Relaxed point defects in Mg2ZnTe3 (Cmc21)

Each is one defect in a periodic cell, named by the atoms that it adds and removes. Nearby atoms may have rearranged, and its site needn't be the most stable one. Unless it was free, the lattice is the bulk crystal's, which may come from another functional.

Zn in place of one Te atom (Mg16Te23Zn9, charge +4), relaxed in r2SCAN:
48
Lattice="0 -7.7762 7.3282 0 -7.7762 -7.3282 13.4862 0 0" pbc="T T T"
Zn 2.231 -8.727 -5.943
Te 6.75 -4.992 -4.694
Te 4.402 -9.058 -4.622
Te 13.481 -8.881 -4.612
Te 11.332 -5.105 -4.562
Te 8.908 -8.956 -4.539
Mg 11.112 -10.373 -3.637
Mg 8.979 -6.302 -3.645
Zn 7.184 -10.564 -3.498
Mg 2.167 -10.314 -3.363
Mg 5.012 -6.626 -3.434
Zn 12.963 -6.623 -3.367
Mg 2.216 -12.932 -1.119
Te 13.375 -14.332 -0.956
Te 6.726 -10.401 -0.968
Te 6.886 -2.722 -1.007
Te 8.877 -14.136 -0.874
Te 11.33 -10.241 -0.892
Te 0.019 -6.505 -0.874
Te 8.9 -6.433 -0.883
Te 4.595 -14.202 -0.785
Te 4.56 -6.336 -0.773
Te 11.248 -2.58 -0.816
Te 2.149 -2.489 -0.782
Te 2.171 -10.245 -0.642
Mg 4.751 -1.326 -0.178
Zn 13.26 -1.214 -0.089
Zn 6.766 -12.853 -0.015
Mg 11.184 -12.871 -0.029
Mg 8.977 -9.05 0.021
Zn 13.427 -8.994 0.027
Zn 6.815 -5.133 0.01
Mg 8.974 -1.202 0.005
Mg 4.556 -8.997 0.059
Mg 11.189 -5.216 0.067
Mg 2.237 -5.183 0.189
Te 13.387 -8.907 2.68
Te 6.776 -5.023 2.652
Te 8.917 -9.081 2.789
Te 4.69 -9.033 2.844
Te 11.273 -5.177 2.823
Te 2.148 -5.192 3.038
Zn 6.835 -10.367 3.709
Mg 11.206 -10.276 3.747
Mg 8.949 -6.462 3.677
Zn 13.332 -6.488 3.706
Mg 4.657 -6.4 3.741
Mg 2.245 -9.533 3.822

Zn in place of one Te atom (Mg16Te23Zn9, charge -2), relaxed in r2SCAN:
48
Lattice="0 -7.7762 7.3282 0 -7.7762 -7.3282 13.4862 0 0" pbc="T T T"
Te 0.005 -9.13 -4.819
Te 2.19 -5.218 -4.684
Te 6.782 -5.105 -4.63
Te 4.584 -9.08 -4.509
Te 8.919 -9.126 -4.547
Te 11.399 -5.335 -4.519
Zn 6.746 -10.397 -3.659
Mg 11.277 -10.382 -3.673
Mg 2.207 -10.303 -3.57
Mg 9.041 -6.465 -3.619
Mg 4.469 -6.39 -3.636
Zn 0.133 -6.781 -3.523
Zn 0.412 -6.526 -1.203
Te 6.649 -10.441 -0.987
Te 6.763 -2.671 -0.99
Te 2.292 -2.453 -0.962
Te 0.016 -14.359 -0.94
Te 8.881 -14.31 -0.859
Te 4.569 -14.117 -0.874
Te 11.13 -10.466 -0.893
Te 11.415 -2.799 -0.865
Te 1.91 -10.002 -0.841
Te 9.024 -6.401 -0.816
Te 4.53 -6.323 -0.826
Mg 2.194 -12.719 -0.118
Mg 4.378 -9.014 -0.066
Zn 12.573 -8.303 -0.085
Zn 0.039 -1.353 -0.124
Zn 6.756 -12.918 0.017
Mg 8.897 -9.077 -0.028
Zn 6.783 -5.18 -0.043
Mg 9.087 -1.444 -0.027
Mg 4.558 -1.216 0.016
Mg 11.228 -13.071 0.05
Mg 11.755 -5.61 0.121
Mg 2.02 -5.039 0.129
Te 13.439 -8.969 2.641
Te 6.78 -5.089 2.664
Te 8.949 -9.166 2.796
Te 4.595 -9.117 2.754
Te 11.339 -5.277 2.867
Te 2.198 -5.204 2.95
Mg 2.189 -10.376 3.562
Mg 11.331 -10.455 3.665
Zn 6.751 -10.397 3.661
Zn 0.009 -6.586 3.747
Mg 4.556 -6.473 3.659
Mg 8.987 -6.507 3.667

Zn in place of one Te atom (Mg16Te23Zn9, charge -4), loosely relaxed in r2SCAN:
48
Lattice="0 -7.7762 7.3282 0 -7.7762 -7.3282 13.4862 0 0" pbc="T T T"
Te 6.494 -5.111 -4.653
Te 13.413 -9.101 -4.625
Te 8.921 -9.15 -4.537
Te 4.618 -8.898 -4.479
Te 11.165 -5.425 -4.359
Mg 3.361 -5.845 -4.151
Mg 2.291 -10.271 -3.759
Zn 6.677 -10.355 -3.703
Mg 8.721 -6.442 -3.709
Mg 11.245 -10.436 -3.599
Zn 0.73 -6.563 -3.58
Te 0.092 -14.372 -1.05
Te 4.697 -14.206 -0.992
Te 6.8 -10.461 -0.995
Te 2.257 -10.348 -0.959
Te 4.534 -6.383 -1.017
Te 6.767 -2.669 -1.014
Te 13.479 -6.664 -0.856
Te 8.85 -6.474 -0.862
Te 11.374 -2.583 -0.873
Te 9.047 -14.173 -0.792
Te 11.39 -10.377 -0.785
Te 2.246 -2.485 -0.774
Mg 4.534 -9.005 -0.079
Mg 9.024 -9.122 0.044
Mg 11.25 -5.255 -0.019
Mg 2.224 -5.189 -0.022
Zn 6.647 -5.175 -0.034
Mg 9.022 -1.32 -0.016
Zn 6.803 -12.937 0.052
Zn 0.151 -9.112 0.132
Zn 0.054 -1.235 0.058
Mg 4.566 -1.229 0.087
Mg 2.359 -13.028 0.257
Mg 11.548 -12.998 0.262
Zn 1.081 -12.423 2.381
Te 4.675 -9.062 2.722
Te 6.766 -5.078 2.651
Te 0.199 -9.063 2.777
Te 11.212 -5.278 2.787
Te 2.157 -5.205 2.79
Te 9.05 -9.198 2.851
Mg 11.49 -10.561 3.626
Zn 6.787 -10.439 3.584
Zn 13.433 -6.591 3.617
Mg 4.518 -6.449 3.574
Mg 2.513 -10.746 3.717
Mg 8.926 -6.534 3.735

Zn in place of one Te atom (Mg16Te23Zn9, charge +3, atomic moments summing to 0.5 μB), relaxed in r2SCAN:
48
Lattice="0 -7.7762 7.3282 0 -7.7762 -7.3282 13.4862 0 0" pbc="T T T"
Zn 2.333 -7.869 -6.081
Te 6.759 -4.995 -4.693
Te 4.533 -9.112 -4.561
Te 0.012 -8.926 -4.621
Te 8.885 -9.023 -4.504
Te 11.34 -5.128 -4.543
Mg 8.981 -6.36 -3.676
Zn 6.839 -10.424 -3.617
Mg 11.156 -10.352 -3.621
Mg 2.21 -10.297 -3.519
Mg 5.068 -6.677 -3.415
Zn 12.94 -6.722 -3.372
Mg 2.222 -12.945 -1.064
Te 13.382 -14.375 -0.976
Te 6.716 -10.409 -0.99
Te 6.857 -2.719 -0.987
Te 8.895 -14.16 -0.86
Te 11.319 -10.263 -0.857
Te 13.481 -6.519 -0.872
Te 8.888 -6.43 -0.895
Te 4.626 -14.228 -0.823
Te 2.159 -10.236 -0.758
Te 4.553 -6.365 -0.763
Te 11.259 -2.561 -0.812
Te 2.163 -2.461 -0.691
Mg 4.711 -1.353 -0.067
Mg 11.209 -12.9 -0.012
Zn 6.782 -12.848 -0.024
Mg 8.957 -9.053 0.008
Zn 13.439 -9.014 0.036
Zn 6.793 -5.142 0.035
Zn 13.325 -1.267 0.001
Mg 8.969 -1.228 0.047
Mg 4.538 -9.044 0.061
Mg 11.179 -5.201 0.061
Mg 2.223 -5.163 0.154
Te 13.426 -8.962 2.692
Te 6.781 -5.037 2.673
Te 4.639 -9.097 2.847
Te 8.909 -9.075 2.791
Te 11.291 -5.181 2.825
Te 2.158 -5.221 3.003
Zn 6.819 -10.36 3.722
Mg 11.206 -10.284 3.749
Zn 13.356 -6.523 3.674
Mg 4.641 -6.443 3.678
Mg 8.964 -6.447 3.69
Mg 2.235 -9.657 3.938

Zn in place of one Te atom (Mg16Te23Zn9, charge -1, atomic moments summing to 0.4 μB), relaxed in r2SCAN:
48
Lattice="0 -7.7762 7.3282 0 -7.7762 -7.3282 13.4862 0 0" pbc="T T T"
Te 0.015 -8.983 -4.738
Te 2.256 -5.161 -4.711
Te 6.798 -5.097 -4.661
Te 4.583 -9.11 -4.545
Te 8.92 -9.141 -4.544
Te 11.394 -5.283 -4.525
Zn 6.744 -10.407 -3.668
Mg 9.036 -6.482 -3.665
Mg 4.522 -6.429 -3.701
Mg 2.2 -10.301 -3.612
Mg 11.301 -10.324 -3.649
Zn 0.191 -6.514 -3.633
Zn 0.339 -6.734 -1.254
Te 6.651 -10.492 -1.003
Te 6.757 -2.669 -1.002
Te 0.007 -14.354 -0.931
Te 4.528 -14.14 -0.904
Te 11.214 -10.347 -0.851
Te 1.895 -9.961 -0.864
Te 8.954 -6.45 -0.86
Te 4.613 -6.394 -0.895
Te 2.225 -2.535 -0.926
Te 8.914 -14.298 -0.848
Te 11.424 -2.85 -0.792
Mg 2.174 -12.703 -0.155
Mg 4.4 -9.065 -0.071
Zn 6.742 -12.965 -0.01
Mg 11.241 -12.989 0.025
Mg 8.874 -9.12 -0.02
Mg 2.205 -5.189 -0.006
Zn 6.784 -5.143 -0.018
Mg 9.083 -1.449 -0.016
Zn 0.018 -1.341 -0.045
Mg 4.522 -1.252 -0.016
Mg 11.529 -5.696 0.104
Zn 12.696 -8.337 0.273
Te 4.6 -9.103 2.746
Te 6.771 -5.095 2.659
Te 8.941 -9.147 2.803
Te 13.428 -8.981 2.789
Te 2.152 -5.203 2.834
Te 11.337 -5.237 2.866
Mg 2.243 -10.35 3.601
Mg 4.518 -6.452 3.628
Zn 6.75 -10.399 3.652
Mg 11.266 -10.446 3.749
Mg 8.986 -6.49 3.682
Zn 13.48 -6.532 3.763

Zn in place of one Te atom (Mg16Te23Zn9, charge -3, atomic moments summing to 0.3 μB), loosely relaxed in r2SCAN:
48
Lattice="0 -7.7762 7.3282 0 -7.7762 -7.3282 13.4862 0 0" pbc="T T T"
Te 13.475 -9.07 -4.779
Te 2.156 -5.237 -4.657
Te 11.293 -5.263 -4.614
Te 6.739 -5.105 -4.621
Te 4.572 -9.088 -4.499
Te 8.913 -9.123 -4.544
Zn 6.742 -10.396 -3.655
Mg 11.291 -10.407 -3.694
Mg 2.18 -10.314 -3.565
Mg 9.014 -6.457 -3.629
Mg 4.421 -6.401 -3.605
Zn 13.424 -6.657 -3.442
Zn 0.475 -6.615 -1.175
Te 6.676 -10.412 -0.981
Te 6.756 -2.679 -0.997
Te 0.01 -14.366 -0.933
Te 8.852 -14.279 -0.892
Te 4.61 -14.168 -0.877
Te 11.192 -10.433 -0.921
Te 11.336 -2.698 -0.853
Te 2.271 -2.471 -0.911
Te 1.995 -10.155 -0.83
Te 9.083 -6.389 -0.842
Te 4.539 -6.321 -0.807
Mg 2.246 -12.81 -0.095
Mg 8.962 -9.062 -0.064
Mg 4.375 -9.018 -0.069
Zn 6.824 -5.224 -0.088
Zn 0.005 -1.352 -0.079
Mg 11.206 -13.032 -0.038
Zn 6.752 -12.888 0.023
Zn 12.784 -8.325 0.013
Mg 11.895 -5.555 -0.031
Mg 9.034 -1.383 -0.025
Mg 4.556 -1.254 0.026
Mg 1.974 -5.102 0.131
Te 13.456 -9.016 2.722
Te 6.776 -5.081 2.651
Te 4.579 -9.117 2.761
Te 8.926 -9.142 2.765
Te 11.355 -5.288 2.8
Te 2.195 -5.215 2.952
Mg 2.2 -10.416 3.618
Mg 8.999 -6.479 3.635
Zn 6.745 -10.385 3.655
Mg 11.288 -10.431 3.691
Mg 4.558 -6.467 3.653
Zn 0.001 -6.594 3.752
